Relaxed surfaces of Pd21Ge8 (I41/a)

Miller indices refer to the conventional cell with roughly a = 13.1 Å, c = 10.0 Å. A slab's termination, or an adsorbate's site, needn't be the most stable one. Unless it was free, the lattice is the bulk crystal's, which may come from another functional.

A (100) slab (32 Ge and 84 Pd atoms), relaxed in RPBE with the first 48 atoms held:
116
Lattice="10.2282 0 0 0 13.3807 0 0 0 26.6197" pbc="T T F"
Pd 7.903 2.145 10.426
Pd 2.325 8.835 10.426
Pd 3.726 6.287 10.941
Pd 6.503 12.977 10.941
Pd 3.836 3.345 11.14
Pd 6.393 10.036 11.14
Pd 3.726 0.404 11.34
Pd 6.503 7.094 11.34
Pd 7.903 4.545 11.855
Pd 2.325 11.236 11.855
Pd 1.571 4.784 12.23
Pd 8.657 11.474 12.23
Pd 9.996 2.631 12.341
Pd 0.232 9.321 12.341
Pd 0.74 0.046 12.369
Ge 8.412 0.622 12.435
Ge 5.414 4.994 12.413
Pd 9.488 6.736 12.369
Ge 1.816 7.312 12.435
Ge 4.814 11.684 12.413
Pd 6.1 2.255 12.579
Pd 4.128 8.946 12.579
Ge 2.257 2.073 12.789
Ge 7.971 8.763 12.789
Pd 3.719 6.327 13.83
Pd 6.509 13.018 13.83
Ge 9.487 4.64 13.864
Ge 0.741 11.33 13.864
Pd 3.952 0.655 14.123
Pd 3.945 3.545 14.082
Pd 6.276 7.346 14.123
Pd 6.283 10.235 14.082
Pd 6.931 4.574 14.44
Pd 3.297 11.264 14.44
Pd 8.411 2.117 14.532
Pd 1.817 8.807 14.532
Pd 1.162 6.035 14.849
Pd 9.066 12.725 14.849
Pd 1.169 3.146 14.889
Pd 9.06 9.836 14.889
Pd 1.395 0.363 15.141
Ge 5.855 2.05 15.107
Pd 8.833 7.053 15.141
Ge 4.373 8.741 15.107
Ge 2.857 4.617 16.182
Ge 7.371 11.308 16.182
Pd 9.242 4.435 16.392
Pd 0.986 11.125 16.392
Ge 5.817 4.559 7.329
Ge 4.412 11.249 7.329
Pd 1.497 6.568 7.372
Pd 8.731 13.258 7.372
Pd 1.049 3.679 7.514
Pd 9.179 10.37 7.514
Pd 1.097 0.809 7.669
Pd 8.297 4.658 7.712
Pd 9.131 7.5 7.669
Pd 1.932 11.348 7.712
Pd 6.755 2.154 7.776
Pd 3.474 8.845 7.776
Ge 9.29 2.215 8.184
Pd 3.896 3.081 8.24
Pd 3.981 5.978 8.188
Ge 0.939 8.906 8.184
Pd 6.332 9.771 8.24
Pd 6.248 12.669 8.188
Pd 3.698 0.257 8.446
Pd 6.53 6.947 8.446
Ge 2.231 4.627 9.467
Ge 7.997 11.318 9.467
Ge 5.395 1.648 9.814
Pd 6.068 4.372 9.806
Ge 8.469 6.147 9.828
Ge 4.833 8.338 9.814
Pd 4.16 11.063 9.806
Ge 1.76 12.837 9.828
Pd 9.905 4.069 9.93
Pd 0.323 10.76 9.93
Pd 0.762 6.648 9.993
Pd 9.466 13.339 9.993
Pd 1.574 1.997 10.167
Pd 8.655 8.688 10.167
Pd 4.382 6.621 16.547
Pd 5.846 13.311 16.547
Ge 9.943 1.659 16.606
Ge 6.978 6.044 16.601
Ge 0.285 8.35 16.606
Ge 3.25 12.734 16.601
Pd 3.549 1.91 16.667
Pd 5.403 4.045 16.678
Pd 6.679 8.6 16.667
Pd 4.826 10.736 16.678
Pd 7.411 2.154 17.084
Pd 2.817 8.844 17.084
Pd 1.351 6.27 17.732
Pd 8.877 12.96 17.732
Pd 1.324 3.354 17.828
Pd 8.904 10.044 17.828
Pd 1.413 0.45 18.183
Pd 8.816 7.14 18.183
Pd 7.431 4.57 18.643
Pd 2.798 11.261 18.643
Pd 3.665 4.768 18.756
Pd 6.564 11.458 18.756
Pd 4.358 0.098 18.913
Ge 9.84 4.85 18.928
Pd 5.871 6.789 18.913
Ge 0.388 11.541 18.928
Ge 6.914 0.571 19.06
Pd 9.254 2.271 19.078
Ge 3.314 7.261 19.06
Pd 0.974 8.962 19.078
Ge 3.094 2.227 19.238
Pd 5.553 2.638 19.151
Ge 7.134 8.917 19.238
Pd 4.676 9.329 19.151

A (100) slab (32 Ge and 84 Pd atoms), relaxed in RPBE with the first 78 atoms held:
116
Lattice="10.2282 0 0 0 13.3807 0 0 0 26.6197" pbc="T T F"
Ge 5.817 4.559 6.079
Pd 1.497 6.568 6.122
Ge 4.412 11.249 6.079
Pd 8.731 13.258 6.122
Pd 1.049 3.679 6.264
Pd 9.179 10.37 6.264
Pd 1.097 0.809 6.419
Pd 9.131 7.5 6.419
Pd 6.755 2.154 6.526
Pd 8.297 4.658 6.462
Pd 3.474 8.845 6.526
Pd 1.932 11.348 6.462
Ge 9.29 2.215 6.934
Pd 3.981 5.978 6.938
Ge 0.939 8.906 6.934
Pd 6.248 12.669 6.938
Pd 3.896 3.081 6.99
Pd 6.332 9.771 6.99
Pd 3.698 0.257 7.196
Pd 6.53 6.947 7.196
Ge 2.231 4.627 8.217
Ge 7.997 11.318 8.217
Ge 5.395 1.648 8.564
Pd 6.068 4.372 8.556
Ge 8.469 6.147 8.578
Ge 4.833 8.338 8.564
Pd 4.16 11.063 8.556
Ge 1.76 12.837 8.578
Pd 9.905 4.069 8.68
Pd 0.762 6.648 8.743
Pd 0.323 10.76 8.68
Pd 9.466 13.339 8.743
Pd 1.574 1.997 8.917
Pd 8.655 8.688 8.917
Pd 7.903 2.145 9.176
Pd 2.325 8.835 9.176
Pd 3.726 6.287 9.691
Pd 6.503 12.977 9.691
Pd 3.836 3.345 9.89
Pd 6.393 10.036 9.89
Pd 3.726 0.404 10.09
Pd 6.503 7.094 10.09
Pd 7.903 4.545 10.605
Pd 2.325 11.236 10.605
Pd 1.571 4.784 10.98
Pd 8.657 11.474 10.98
Pd 0.74 0.046 11.119
Pd 9.996 2.631 11.091
Pd 9.488 6.736 11.119
Pd 0.232 9.321 11.091
Ge 8.412 0.622 11.185
Ge 5.414 4.994 11.163
Ge 1.816 7.312 11.185
Ge 4.814 11.684 11.163
Pd 6.1 2.255 11.329
Pd 4.128 8.946 11.329
Ge 2.257 2.073 11.539
Ge 7.971 8.763 11.539
Ge 9.487 4.64 12.614
Pd 3.719 6.327 12.58
Ge 0.741 11.33 12.614
Pd 6.509 13.018 12.58
Pd 3.945 3.545 12.832
Pd 6.283 10.235 12.832
Pd 3.952 0.655 12.873
Pd 6.276 7.346 12.873
Pd 6.931 4.574 13.19
Pd 3.297 11.264 13.19
Pd 8.411 2.117 13.282
Pd 1.817 8.807 13.282
Pd 1.169 3.146 13.639
Pd 1.162 6.035 13.599
Pd 9.06 9.836 13.639
Pd 9.066 12.725 13.599
Pd 1.395 0.363 13.891
Ge 5.855 2.05 13.857
Pd 8.833 7.053 13.891
Ge 4.373 8.741 13.857
Ge 2.871 4.645 14.913
Ge 7.357 11.335 14.913
Pd 9.164 4.405 15.133
Pd 1.064 11.095 15.133
Pd 4.402 6.626 15.298
Pd 5.826 13.316 15.298
Ge 9.943 1.661 15.353
Pd 3.543 1.916 15.413
Pd 5.407 4.043 15.428
Ge 6.979 6.049 15.356
Ge 0.285 8.351 15.353
Pd 6.685 8.606 15.413
Pd 4.821 10.734 15.428
Ge 3.249 12.739 15.356
Pd 7.403 2.142 15.84
Pd 2.825 8.833 15.84
Pd 1.357 6.282 16.484
Pd 8.871 12.973 16.484
Pd 1.324 3.375 16.553
Pd 8.904 10.065 16.553
Pd 1.411 0.462 16.933
Pd 8.817 7.153 16.933
Pd 7.42 4.577 17.412
Pd 2.808 11.267 17.412
Pd 3.67 4.774 17.5
Pd 6.559 11.464 17.5
Pd 4.351 0.112 17.67
Ge 9.835 4.859 17.653
Pd 5.878 6.802 17.67
Ge 0.393 11.549 17.653
Ge 6.907 0.571 17.82
Pd 9.263 2.291 17.819
Ge 3.322 7.261 17.82
Pd 0.965 8.981 17.819
Pd 5.551 2.643 17.906
Pd 4.677 9.333 17.906
Ge 3.087 2.245 17.978
Ge 7.141 8.936 17.978

A (100) slab (32 Ge and 84 Pd atoms), relaxed in RPBE with the first 80 atoms held:
116
Lattice="10.2282 0 0 0 13.3807 0 0 0 26.6197" pbc="T T F"
Ge 3.094 2.227 6.132
Ge 7.134 8.917 6.132
Pd 5.553 2.638 6.219
Pd 4.676 9.329 6.219
Ge 6.914 0.571 6.31
Pd 9.254 2.271 6.292
Ge 3.314 7.261 6.31
Pd 0.974 8.962 6.292
Ge 9.84 4.85 6.442
Ge 0.388 11.541 6.442
Pd 4.358 0.098 6.457
Pd 5.871 6.789 6.457
Pd 3.665 4.768 6.614
Pd 6.564 11.458 6.614
Pd 7.431 4.57 6.726
Pd 2.798 11.261 6.726
Pd 1.413 0.45 7.187
Pd 8.816 7.14 7.187
Pd 1.324 3.354 7.541
Pd 8.904 10.044 7.541
Pd 1.351 6.27 7.637
Pd 8.877 12.96 7.637
Pd 7.411 2.154 8.286
Pd 2.817 8.844 8.286
Pd 3.549 1.91 8.702
Pd 5.403 4.045 8.692
Pd 6.679 8.6 8.702
Pd 4.826 10.736 8.692
Ge 9.943 1.659 8.763
Ge 6.978 6.044 8.769
Pd 4.382 6.621 8.823
Ge 0.285 8.35 8.763
Ge 3.25 12.734 8.769
Pd 5.846 13.311 8.823
Pd 9.242 4.435 8.977
Pd 0.986 11.125 8.977
Ge 2.857 4.617 9.188
Ge 7.371 11.308 9.188
Pd 1.395 0.363 10.229
Pd 8.833 7.053 10.229
Ge 5.855 2.05 10.262
Ge 4.373 8.741 10.262
Pd 1.169 3.146 10.48
Pd 1.162 6.035 10.521
Pd 9.06 9.836 10.48
Pd 9.066 12.725 10.521
Pd 8.411 2.117 10.838
Pd 1.817 8.807 10.838
Pd 6.931 4.574 10.93
Pd 3.297 11.264 10.93
Pd 3.952 0.655 11.247
Pd 6.276 7.346 11.247
Pd 3.945 3.545 11.288
Pd 6.283 10.235 11.288
Ge 9.487 4.64 11.506
Pd 3.719 6.327 11.539
Ge 0.741 11.33 11.506
Pd 6.509 13.018 11.539
Ge 2.257 2.073 12.58
Ge 7.971 8.763 12.58
Pd 6.1 2.255 12.791
Pd 4.128 8.946 12.791
Ge 8.412 0.622 12.934
Ge 1.816 7.312 12.934
Pd 0.74 0.046 13.001
Pd 9.996 2.631 13.029
Ge 5.414 4.994 12.957
Pd 9.488 6.736 13.001
Pd 0.232 9.321 13.029
Ge 4.814 11.684 12.957
Pd 1.571 4.784 13.139
Pd 8.657 11.474 13.139
Pd 7.903 4.545 13.515
Pd 2.325 11.236 13.515
Pd 3.726 0.404 14.03
Pd 6.503 7.094 14.03
Pd 3.836 3.345 14.229
Pd 6.393 10.036 14.229
Pd 3.726 6.287 14.429
Pd 6.503 12.977 14.429
Pd 7.867 2.132 15.031
Pd 2.361 8.822 15.031
Pd 1.574 1.999 15.199
Pd 8.654 8.689 15.199
Pd 9.897 4.061 15.445
Pd 0.764 6.643 15.367
Pd 0.331 10.752 15.445
Pd 9.464 13.334 15.367
Ge 8.473 6.147 15.538
Ge 1.756 12.838 15.538
Ge 5.383 1.644 15.582
Pd 6.064 4.384 15.567
Ge 4.845 8.335 15.582
Pd 4.164 11.074 15.567
Ge 2.23 4.632 15.904
Ge 7.998 11.322 15.904
Pd 3.681 0.266 16.933
Pd 6.547 6.957 16.933
Pd 3.89 3.095 17.135
Pd 6.338 9.786 17.135
Ge 9.27 2.234 17.228
Pd 3.992 5.996 17.177
Ge 0.958 8.925 17.228
Pd 6.237 12.687 17.177
Pd 1.079 0.814 17.695
Pd 6.725 2.166 17.65
Pd 8.293 4.665 17.663
Pd 9.15 7.504 17.695
Pd 3.503 8.856 17.65
Pd 1.935 11.355 17.663
Pd 1.048 3.686 17.859
Pd 9.181 10.376 17.859
Ge 5.814 4.575 18.048
Pd 1.51 6.574 17.988
Ge 4.414 11.265 18.048
Pd 8.718 13.264 17.988

A (100) slab with O added as an adsorbate (32 Ge, 1 O and 84 Pd atoms), relaxed in RPBE with the first 78 atoms held:
117
Lattice="10.2282 0 0 0 13.3807 0 0 0 26.6197" pbc="T T F"
Ge 5.817 4.559 6.079
Pd 1.497 6.568 6.122
Ge 4.412 11.249 6.079
Pd 8.731 13.258 6.122
Pd 1.049 3.679 6.264
Pd 9.179 10.37 6.264
Pd 1.097 0.809 6.419
Pd 9.131 7.5 6.419
Pd 6.755 2.154 6.526
Pd 8.297 4.658 6.462
Pd 3.474 8.845 6.526
Pd 1.932 11.348 6.462
Ge 9.29 2.215 6.934
Pd 3.981 5.978 6.938
Ge 0.939 8.906 6.934
Pd 6.248 12.669 6.938
Pd 3.896 3.081 6.99
Pd 6.332 9.771 6.99
Pd 3.698 0.257 7.196
Pd 6.53 6.947 7.196
Ge 2.231 4.627 8.217
Ge 7.997 11.318 8.217
Ge 5.395 1.648 8.564
Pd 6.068 4.372 8.556
Ge 8.469 6.147 8.578
Ge 4.833 8.338 8.564
Pd 4.16 11.063 8.556
Ge 1.76 12.837 8.578
Pd 9.905 4.069 8.68
Pd 0.762 6.648 8.743
Pd 0.323 10.76 8.68
Pd 9.466 13.339 8.743
Pd 1.574 1.997 8.917
Pd 8.655 8.688 8.917
Pd 7.903 2.145 9.176
Pd 2.325 8.835 9.176
Pd 3.726 6.287 9.691
Pd 6.503 12.977 9.691
Pd 3.836 3.345 9.89
Pd 6.393 10.036 9.89
Pd 3.726 0.404 10.09
Pd 6.503 7.094 10.09
Pd 7.903 4.545 10.605
Pd 2.325 11.236 10.605
Pd 1.571 4.784 10.98
Pd 8.657 11.474 10.98
Pd 0.74 0.046 11.119
Pd 9.996 2.631 11.091
Pd 9.488 6.736 11.119
Pd 0.232 9.321 11.091
Ge 8.412 0.622 11.185
Ge 5.414 4.994 11.163
Ge 1.816 7.312 11.185
Ge 4.814 11.684 11.163
Pd 6.1 2.255 11.329
Pd 4.128 8.946 11.329
Ge 2.257 2.073 11.539
Ge 7.971 8.763 11.539
Ge 9.487 4.64 12.614
Pd 3.719 6.327 12.58
Ge 0.741 11.33 12.614
Pd 6.509 13.018 12.58
Pd 3.945 3.545 12.832
Pd 6.283 10.235 12.832
Pd 3.952 0.655 12.873
Pd 6.276 7.346 12.873
Pd 6.931 4.574 13.19
Pd 3.297 11.264 13.19
Pd 8.411 2.117 13.282
Pd 1.817 8.807 13.282
Pd 1.169 3.146 13.639
Pd 1.162 6.035 13.599
Pd 9.06 9.836 13.639
Pd 9.066 12.725 13.599
Pd 1.395 0.363 13.891
Ge 5.855 2.05 13.857
Pd 8.833 7.053 13.891
Ge 4.373 8.741 13.857
Ge 2.864 4.638 14.918
Ge 7.349 11.339 14.91
Pd 9.164 4.397 15.128
Pd 1.064 11.088 15.132
Pd 4.404 6.618 15.288
Ge 3.25 12.731 15.349
Pd 5.806 13.323 15.277
Ge 9.928 1.664 15.365
Pd 3.517 1.926 15.393
Pd 5.415 4.025 15.423
Ge 6.975 6.045 15.352
Ge 0.278 8.355 15.35
Pd 6.684 8.601 15.409
Pd 4.814 10.724 15.43
Pd 2.825 8.828 15.838
Pd 7.427 2.08 15.912
Pd 1.284 3.368 16.549
Pd 1.352 6.293 16.475
Pd 8.847 12.968 16.453
Pd 8.899 10.066 16.55
Pd 1.425 0.457 16.901
Pd 8.805 7.164 16.939
Pd 7.397 4.576 17.383
Pd 2.797 11.278 17.415
Pd 3.646 4.792 17.48
Pd 6.558 11.474 17.496
Ge 9.831 4.897 17.644
Ge 0.376 11.558 17.647
Pd 4.351 0.113 17.681
Pd 5.868 6.817 17.664
Ge 3.318 7.269 17.818
Pd 0.966 9.001 17.811
Ge 3.065 2.252 17.95
Pd 9.296 2.423 17.947
Pd 5.49 2.678 17.914
Pd 4.66 9.347 17.916
Ge 6.891 0.54 17.99
Ge 7.12 8.965 17.981
O 7.937 1.34 19.178

A (100) slab with CO added as an adsorbate (1 C, 32 Ge, 1 O and 84 Pd atoms), relaxed in RPBE with the first 80 atoms held:
118
Lattice="10.2282 0 0 0 13.3807 0 0 0 26.6197" pbc="T T F"
Ge 3.094 2.227 6.132
Ge 7.134 8.917 6.132
Pd 5.553 2.638 6.219
Pd 4.676 9.329 6.219
Ge 6.914 0.571 6.31
Pd 9.254 2.271 6.292
Ge 3.314 7.261 6.31
Pd 0.974 8.962 6.292
Ge 9.84 4.85 6.442
Ge 0.388 11.541 6.442
Pd 4.358 0.098 6.457
Pd 5.871 6.789 6.457
Pd 3.665 4.768 6.614
Pd 6.564 11.458 6.614
Pd 7.431 4.57 6.726
Pd 2.798 11.261 6.726
Pd 1.413 0.45 7.187
Pd 8.816 7.14 7.187
Pd 1.324 3.354 7.541
Pd 8.904 10.044 7.541
Pd 1.351 6.27 7.637
Pd 8.877 12.96 7.637
Pd 7.411 2.154 8.286
Pd 2.817 8.844 8.286
Pd 3.549 1.91 8.702
Pd 5.403 4.045 8.692
Pd 6.679 8.6 8.702
Pd 4.826 10.736 8.692
Ge 9.943 1.659 8.763
Ge 6.978 6.044 8.769
Pd 4.382 6.621 8.823
Ge 0.285 8.35 8.763
Ge 3.25 12.734 8.769
Pd 5.846 13.311 8.823
Pd 9.242 4.435 8.977
Pd 0.986 11.125 8.977
Ge 2.857 4.617 9.188
Ge 7.371 11.308 9.188
Pd 1.395 0.363 10.229
Pd 8.833 7.053 10.229
Ge 5.855 2.05 10.262
Ge 4.373 8.741 10.262
Pd 1.169 3.146 10.48
Pd 1.162 6.035 10.521
Pd 9.06 9.836 10.48
Pd 9.066 12.725 10.521
Pd 8.411 2.117 10.838
Pd 1.817 8.807 10.838
Pd 6.931 4.574 10.93
Pd 3.297 11.264 10.93
Pd 3.952 0.655 11.247
Pd 6.276 7.346 11.247
Pd 3.945 3.545 11.288
Pd 6.283 10.235 11.288
Ge 9.487 4.64 11.506
Pd 3.719 6.327 11.539
Ge 0.741 11.33 11.506
Pd 6.509 13.018 11.539
Ge 2.257 2.073 12.58
Ge 7.971 8.763 12.58
Pd 6.1 2.255 12.791
Pd 4.128 8.946 12.791
Ge 8.412 0.622 12.934
Ge 1.816 7.312 12.934
Pd 0.74 0.046 13.001
Pd 9.996 2.631 13.029
Ge 5.414 4.994 12.957
Pd 9.488 6.736 13.001
Pd 0.232 9.321 13.029
Ge 4.814 11.684 12.957
Pd 1.571 4.784 13.139
Pd 8.657 11.474 13.139
Pd 7.903 4.545 13.515
Pd 2.325 11.236 13.515
Pd 3.726 0.404 14.03
Pd 6.503 7.094 14.03
Pd 3.836 3.345 14.229
Pd 6.393 10.036 14.229
Pd 3.726 6.287 14.429
Pd 6.503 12.977 14.429
Pd 7.888 2.134 15.015
Pd 2.371 8.816 15.02
Pd 8.674 8.676 15.216
Pd 1.561 1.989 15.262
Pd 9.913 4.061 15.431
Pd 0.785 6.632 15.368
Pd 9.466 13.336 15.376
Ge 5.41 1.677 15.55
Ge 8.478 6.125 15.52
Pd 0.375 10.76 15.479
Ge 1.809 12.848 15.544
Pd 6.067 4.393 15.573
Ge 4.848 8.309 15.618
Pd 4.143 11.085 15.578
Ge 2.255 4.635 15.925
Ge 8.038 11.27 15.859
Pd 3.815 0.256 16.932
Pd 6.603 6.968 16.942
Pd 6.312 9.805 17.115
Ge 9.309 2.158 17.187
Pd 3.889 3.094 17.15
Pd 4.052 6.032 17.159
Ge 0.959 8.883 17.209
Pd 6.461 12.698 17.219
Pd 6.753 2.143 17.618
Pd 8.297 4.6 17.642
Pd 3.46 9.003 17.637
Pd 9.219 7.352 17.687
Pd 9.115 10.176 17.829
Pd 1.829 11.502 17.82
Pd 1.266 0.933 17.863
Pd 1.019 3.733 17.866
Pd 1.596 6.574 17.999
Ge 4.479 11.364 18.033
Ge 5.829 4.557 18.055
Pd 9.096 13.002 18.1
C 0.655 12.838 19.178
O 0.736 12.679 20.353

A (100) slab with CO added as an adsorbate (1 C, 32 Ge, 1 O and 84 Pd atoms), relaxed in RPBE with the first 80 atoms held:
118
Lattice="10.2282 0 0 0 13.3807 0 0 0 26.6197" pbc="T T F"
Ge 3.094 2.227 6.132
Ge 7.134 8.917 6.132
Pd 5.553 2.638 6.219
Pd 4.676 9.329 6.219
Ge 6.914 0.571 6.31
Pd 9.254 2.271 6.292
Ge 3.314 7.261 6.31
Pd 0.974 8.962 6.292
Ge 9.84 4.85 6.442
Ge 0.388 11.541 6.442
Pd 4.358 0.098 6.457
Pd 5.871 6.789 6.457
Pd 3.665 4.768 6.614
Pd 6.564 11.458 6.614
Pd 7.431 4.57 6.726
Pd 2.798 11.261 6.726
Pd 1.413 0.45 7.187
Pd 8.816 7.14 7.187
Pd 1.324 3.354 7.541
Pd 8.904 10.044 7.541
Pd 1.351 6.27 7.637
Pd 8.877 12.96 7.637
Pd 7.411 2.154 8.286
Pd 2.817 8.844 8.286
Pd 3.549 1.91 8.702
Pd 5.403 4.045 8.692
Pd 6.679 8.6 8.702
Pd 4.826 10.736 8.692
Ge 9.943 1.659 8.763
Ge 6.978 6.044 8.769
Pd 4.382 6.621 8.823
Ge 0.285 8.35 8.763
Ge 3.25 12.734 8.769
Pd 5.846 13.311 8.823
Pd 9.242 4.435 8.977
Pd 0.986 11.125 8.977
Ge 2.857 4.617 9.188
Ge 7.371 11.308 9.188
Pd 1.395 0.363 10.229
Pd 8.833 7.053 10.229
Ge 5.855 2.05 10.262
Ge 4.373 8.741 10.262
Pd 1.169 3.146 10.48
Pd 1.162 6.035 10.521
Pd 9.06 9.836 10.48
Pd 9.066 12.725 10.521
Pd 8.411 2.117 10.838
Pd 1.817 8.807 10.838
Pd 6.931 4.574 10.93
Pd 3.297 11.264 10.93
Pd 3.952 0.655 11.247
Pd 6.276 7.346 11.247
Pd 3.945 3.545 11.288
Pd 6.283 10.235 11.288
Ge 9.487 4.64 11.506
Pd 3.719 6.327 11.539
Ge 0.741 11.33 11.506
Pd 6.509 13.018 11.539
Ge 2.257 2.073 12.58
Ge 7.971 8.763 12.58
Pd 6.1 2.255 12.791
Pd 4.128 8.946 12.791
Ge 8.412 0.622 12.934
Ge 1.816 7.312 12.934
Pd 0.74 0.046 13.001
Pd 9.996 2.631 13.029
Ge 5.414 4.994 12.957
Pd 9.488 6.736 13.001
Pd 0.232 9.321 13.029
Ge 4.814 11.684 12.957
Pd 1.571 4.784 13.139
Pd 8.657 11.474 13.139
Pd 7.903 4.545 13.515
Pd 2.325 11.236 13.515
Pd 3.726 0.404 14.03
Pd 6.503 7.094 14.03
Pd 3.836 3.345 14.229
Pd 6.393 10.036 14.229
Pd 3.726 6.287 14.429
Pd 6.503 12.977 14.429
Pd 7.862 2.138 15.028
Pd 2.362 8.826 15.015
Pd 1.575 1.998 15.25
Pd 8.649 8.686 15.197
Pd 9.914 4.054 15.447
Pd 0.77 6.661 15.413
Pd 0.32 10.746 15.445
Pd 9.46 13.338 15.352
Ge 8.466 6.138 15.546
Ge 1.749 12.822 15.539
Ge 5.373 1.622 15.595
Pd 6.055 4.383 15.567
Ge 4.845 8.343 15.568
Pd 4.16 11.072 15.569
Ge 2.208 4.594 15.867
Ge 8 11.327 15.932
Pd 3.645 0.256 16.946
Pd 6.508 6.946 16.935
Pd 3.885 3.081 17.123
Pd 6.333 9.784 17.14
Ge 9.253 2.197 17.216
Pd 3.933 5.981 17.164
Ge 0.961 8.846 17.207
Pd 6.198 12.685 17.171
Pd 6.715 2.157 17.648
Pd 8.28 4.646 17.649
Pd 3.492 8.82 17.632
Pd 1.042 0.779 17.714
Pd 9.131 7.475 17.685
Pd 1.922 11.312 17.658
Pd 9.198 10.322 17.858
Pd 1.04 3.658 17.967
Ge 5.806 4.585 18.038
Pd 8.695 13.197 17.965
Pd 1.418 6.382 18.134
Ge 4.394 11.241 18.053
C 1.363 4.955 19.559
O 1.366 4.862 20.727

A (100) slab with CO added as an adsorbate (1 C, 32 Ge, 1 O and 84 Pd atoms), relaxed in RPBE with the first 80 atoms held:
118
Lattice="10.2282 0 0 0 13.3807 0 0 0 26.6197" pbc="T T F"
Ge 3.094 2.227 6.132
Ge 7.134 8.917 6.132
Pd 5.553 2.638 6.219
Pd 4.676 9.329 6.219
Ge 6.914 0.571 6.31
Pd 9.254 2.271 6.292
Ge 3.314 7.261 6.31
Pd 0.974 8.962 6.292
Ge 9.84 4.85 6.442
Ge 0.388 11.541 6.442
Pd 4.358 0.098 6.457
Pd 5.871 6.789 6.457
Pd 3.665 4.768 6.614
Pd 6.564 11.458 6.614
Pd 7.431 4.57 6.726
Pd 2.798 11.261 6.726
Pd 1.413 0.45 7.187
Pd 8.816 7.14 7.187
Pd 1.324 3.354 7.541
Pd 8.904 10.044 7.541
Pd 1.351 6.27 7.637
Pd 8.877 12.96 7.637
Pd 7.411 2.154 8.286
Pd 2.817 8.844 8.286
Pd 3.549 1.91 8.702
Pd 5.403 4.045 8.692
Pd 6.679 8.6 8.702
Pd 4.826 10.736 8.692
Ge 9.943 1.659 8.763
Ge 6.978 6.044 8.769
Pd 4.382 6.621 8.823
Ge 0.285 8.35 8.763
Ge 3.25 12.734 8.769
Pd 5.846 13.311 8.823
Pd 9.242 4.435 8.977
Pd 0.986 11.125 8.977
Ge 2.857 4.617 9.188
Ge 7.371 11.308 9.188
Pd 1.395 0.363 10.229
Pd 8.833 7.053 10.229
Ge 5.855 2.05 10.262
Ge 4.373 8.741 10.262
Pd 1.169 3.146 10.48
Pd 1.162 6.035 10.521
Pd 9.06 9.836 10.48
Pd 9.066 12.725 10.521
Pd 8.411 2.117 10.838
Pd 1.817 8.807 10.838
Pd 6.931 4.574 10.93
Pd 3.297 11.264 10.93
Pd 3.952 0.655 11.247
Pd 6.276 7.346 11.247
Pd 3.945 3.545 11.288
Pd 6.283 10.235 11.288
Ge 9.487 4.64 11.506
Pd 3.719 6.327 11.539
Ge 0.741 11.33 11.506
Pd 6.509 13.018 11.539
Ge 2.257 2.073 12.58
Ge 7.971 8.763 12.58
Pd 6.1 2.255 12.791
Pd 4.128 8.946 12.791
Ge 8.412 0.622 12.934
Ge 1.816 7.312 12.934
Pd 0.74 0.046 13.001
Pd 9.996 2.631 13.029
Ge 5.414 4.994 12.957
Pd 9.488 6.736 13.001
Pd 0.232 9.321 13.029
Ge 4.814 11.684 12.957
Pd 1.571 4.784 13.139
Pd 8.657 11.474 13.139
Pd 7.903 4.545 13.515
Pd 2.325 11.236 13.515
Pd 3.726 0.404 14.03
Pd 6.503 7.094 14.03
Pd 3.836 3.345 14.229
Pd 6.393 10.036 14.229
Pd 3.726 6.287 14.429
Pd 6.503 12.977 14.429
Pd 7.88 2.135 14.997
Pd 2.386 8.832 15.04
Pd 8.653 8.689 15.207
Pd 1.559 1.95 15.361
Pd 9.942 4.09 15.406
Pd 0.779 6.667 15.353
Pd 0.337 10.747 15.448
Pd 9.444 13.323 15.405
Ge 8.489 6.148 15.526
Ge 1.779 12.813 15.533
Ge 5.398 1.644 15.593
Pd 6.075 4.393 15.565
Ge 4.864 8.323 15.601
Pd 4.18 11.096 15.567
Ge 2.263 4.659 15.933
Ge 7.998 11.293 15.874
Pd 3.701 0.275 16.944
Pd 6.602 6.976 16.942
Ge 9.343 2.231 17.112
Pd 3.935 3.112 17.147
Pd 6.344 9.807 17.137
Pd 4.056 6.014 17.174
Ge 0.991 8.927 17.24
Pd 6.341 12.732 17.183
Pd 6.801 2.18 17.622
Pd 8.352 4.673 17.645
Pd 9.207 7.496 17.69
Pd 3.533 8.856 17.662
Pd 1.993 11.33 17.653
Pd 9.167 10.359 17.848
Pd 1.13 0.75 17.947
Pd 1.077 3.653 17.852
Ge 5.875 4.585 18.046
Pd 1.558 6.549 17.962
Ge 4.475 11.31 18.042
Pd 8.796 13.296 18.192
C 0.084 0.028 19.532
O 0.23 13.216 20.68
